Relaxed surfaces of TiHfN2 (R-3m)

Miller indices refer to the conventional cell with roughly a = 3.1 Å, c = 15.2 Å. A slab's termination, or an adsorbate's site, needn't be the most stable one. Unless it was free, the lattice is the bulk crystal's, which may come from another functional.

A (10-14) slab (7 Hf, 14 N and 7 Ti atoms), relaxed in r2SCAN:
28
Lattice="3.1194 0 0 0 6.1912 0 0 0 28.2288" pbc="T T F"
N 0 3.107 7.477
N 0 6.15 7.47
Hf 1.56 1.511 7.578
Ti 1.56 4.666 7.689
N 1.56 1.511 9.688
Hf 0 3.106 9.739
N 1.56 4.681 9.711
Ti 0 6.164 9.713
N 0 0.067 11.902
Ti 1.56 1.584 11.919
Hf 1.56 4.668 11.905
N 0 3.083 11.954
Hf 0 0.048 14.114
N 1.56 1.624 14.089
Ti 0 3.143 14.114
N 1.56 4.663 14.14
N 0 0.029 16.327
Hf 1.56 1.619 16.324
N 0 3.203 16.275
Ti 1.56 4.703 16.309
Ti 0 0.123 18.516
N 1.56 1.606 18.518
Hf 0 3.181 18.49
N 1.56 4.775 18.541
Ti 1.56 1.621 20.539
Hf 1.56 4.775 20.651
N 0 0.137 20.759
N 0 3.179 20.752
